Relaxed crystal structures

Mg2GeTe4 (I-42m), relaxed in r2SCAN:
{"group": "I-42m", "cell": {"a": 6.617, "c": 11.283}, "sites": [["Ge", "2a", 0, 0, 0], ["Mg", "4d", 0, 0.5, 0.25], ["Te", "8i", 0.2417, 0.2417, 0.1135]]}

Na2MgGeTe4 (I-4), relaxed in r2SCAN:
{"group": "I-4", "cell": {"a": 7.323, "c": 10.488}, "sites": [["Ge", "2a", 0, 0, 0], ["Na", "2b", 0, 0, 0.5], ["Mg", "2c", 0, 0.5, 0.25], ["Na", "2d", 0, 0.5, 0.75], ["Te", "8g", 0.1982, 0.2268, 0.1304]]}

LiAgMgGeTe4 (I-4), relaxed in r2SCAN:
{"group": "I-4", "cell": {"a": 6.463, "c": 12.231}, "sites": [["Ge", "2a", 0, 0, 0], ["Li", "2b", 0, 0, 0.5], ["Mg", "2c", 0, 0.5, 0.25], ["Ag", "2d", 0, 0.5, 0.75], ["Te", "8g", 0.2362, 0.2349, 0.1207]]}

LiCuMgGeTe4 (I-4), relaxed in r2SCAN:
{"group": "I-4", "cell": {"a": 6.33, "c": 11.912}, "sites": [["Ge", "2a", 0, 0, 0], ["Li", "2b", 0, 0, 0.5], ["Mg", "2c", 0, 0.5, 0.25], ["Cu", "2d", 0, 0.5, 0.75], ["Te", "8g", 0.2529, 0.2241, 0.1269]]}

Li2MgGeTe4 (I-4), relaxed in r2SCAN:
{"group": "I-4", "cell": {"a": 6.47, "c": 12.052}, "sites": [["Ge", "2a", 0, 0, 0], ["Li", "2b", 0, 0, 0.5], ["Mg", "2c", 0, 0.5, 0.25], ["Li", "2d", 0, 0.5, 0.75], ["Te", "8g", 0.2375, 0.23, 0.123]]}

Li5Ag3Mg4Ge4Te16 (P-4), relaxed in r2SCAN:
{"group": "P-4", "cell": {"a": 9.141, "c": 12.19}, "sites": [["Li", "1a", 0, 0, 0], ["Ag", "1c", 0.5, 0.5, 0], ["Ag", "2g", 0, 0.5, 0.4999], ["Mg", "1b", 0, 0, 0.5], ["Mg", "1d", 0.5, 0.5, 0.5], ["Mg", "2g", 0, 0.5, -0.0012], ["Ge", "4h", 0.2489, 0.2513, 0.2493], ["Li", "4h", 0.2451, 0.2522, 0.7512], ["Te", "4h", 0.9818, 0.2462, 0.8738], ["Te", "4h", 0.4877, 0.7497, 0.8705], ["Te", "4h", 0.4842, 0.2491, 0.3703], ["Te", "4h", 0.9866, 0.7493, 0.3703]]}

Li5Ag2CuMg4Ge4Te16 (P-4), relaxed in r2SCAN:
{"group": "P-4", "cell": {"a": 9.084, "c": 12.124}, "sites": [["Li", "1a", 0, 0, 0], ["Cu", "1c", 0.5, 0.5, 0], ["Ag", "2g", 0, 0.5, 0.4995], ["Mg", "1b", 0, 0, 0.5], ["Mg", "1d", 0.5, 0.5, 0.5], ["Mg", "2g", 0, 0.5, -0.0005], ["Ge", "4h", 0.2533, 0.2513, 0.2463], ["Li", "4h", 0.2526, 0.2505, 0.7558], ["Te", "4h", 0.9856, 0.2464, 0.8741], ["Te", "4h", 0.4854, 0.7365, 0.8808], ["Te", "4h", 0.4886, 0.2489, 0.3691], ["Te", "4h", 0.9851, 0.7479, 0.3672]]}

NaMgGeTe3 (P-31m), relaxed in r2SCAN:
{"group": "P-31m", "cell": {"a": 7.27, "c": 8.019}, "sites": [["Mg", "2c", "1/3", "2/3", 0], ["Na", "2d", "1/3", "2/3", 0.5], ["Ge", "2e", 0, 0, 0.1515], ["Te", "6k", 0.3454, 0, 0.2278]]}

Li5Ag2CuMg4Ge4Te16 (P1), relaxed in r2SCAN:
{"group": "P1", "cell": {"a": 9.058, "b": 7.601, "c": 14.564, "alpha": 90.22, "beta": 90.17, "gamma": 90}, "sites": [["Ge", "1a", 0, 0.833, 0], ["Ge", "1a", 0.5072, 0.1801, 0.2442], ["Ge", "1a", 0.006, 0.8321, 0.4983], ["Ge", "1a", 0.5106, 0.1815, 0.7509], ["Li", "1a", 0.5107, 0.857, -0.0062], ["Li", "1a", 0.003, 0.1624, 0.2438], ["Li", "1a", 0.5122, 0.8604, 0.4947], ["Li", "1a", 0.0029, 0.163, 0.7486], ["Mg", "1a", 0.2468, 0.3315, -0.0041], ["Mg", "1a", 0.7505, 0.6803, 0.2474], ["Mg", "1a", 0.2545, 0.3255, 0.4987], ["Mg", "1a", 0.7543, 0.68, 0.7512], ["Cu", "1a", 0.7569, 0.3333, 0.0004], ["Ag", "1a", 0.2601, 0.676, 0.2537], ["Li", "1a", 0.7645, 0.3304, 0.4989], ["Ag", "1a", 0.2616, 0.6779, 0.7512], ["Te", "1a", 0.0072, 0.8256, 0.1786], ["Te", "1a", 0.5023, 0.8583, 0.1848], ["Te", "1a", 0.2661, 0.3314, 0.1885], ["Te", "1a", 0.7424, 0.3345, 0.178], ["Te", "1a", 0.5144, 0.1974, 0.423], ["Te", "1a", 0.0043, 0.1512, 0.4356], ["Te", "1a", 0.7699, 0.6729, 0.4398], ["Te", "1a", 0.2471, 0.6786, 0.4435], ["Te", "1a", 0.0085, 0.8277, 0.6775], ["Te", "1a", 0.5075, 0.8612, 0.6881], ["Te", "1a", 0.2692, 0.3294, 0.6922], ["Te", "1a", 0.744, 0.3352, 0.6867], ["Te", "1a", 0.5175, 0.2016, 0.9308], ["Te", "1a", 0.9858, 0.1588, 0.9407], ["Te", "1a", 0.7671, 0.6579, 0.9442], ["Te", "1a", 0.2422, 0.6856, 0.9413]]}

Li5Ag2CuMg4Ge4Te16 (P2), relaxed in r2SCAN:
{"group": "P2", "cell": {"a": 9.086, "b": 12.131, "c": 9.086, "beta": 89.99}, "sites": [["Ag", "1a", 0, 0, 0], ["Cu", "1d", 0.5, -0.0018, 0.5], ["Li", "1c", 0.5, 0.4982, 0], ["Ag", "1b", 0, 0.5002, 0.5], ["Mg", "1a", 0, 0.4972, 0], ["Mg", "1d", 0.5, 0.5005, 0.5], ["Mg", "1c", 0.5, 0.0005, 0], ["Mg", "1b", 0, -0.0026, 0.5], ["Ge", "2e", 0.2516, 0.2467, 0.2559], ["Ge", "2e", 0.7467, 0.7514, 0.2504], ["Li", "2e", 0.2536, 0.7504, 0.2536], ["Li", "2e", 0.7457, 0.2467, 0.2456], ["Te", "2e", 0.2499, 0.8702, 0.9882], ["Te", "2e", 0.0123, 0.1289, 0.2505], ["Te", "2e", 0.736, 0.8782, 0.4845], ["Te", "2e", 0.5153, 0.1185, 0.7357], ["Te", "2e", 0.2495, 0.3692, 0.4913], ["Te", "2e", 0.5145, 0.6258, 0.2455], ["Te", "2e", 0.7445, 0.3694, 0.9803], ["Te", "2e", 0.0142, 0.6316, 0.7489]]}
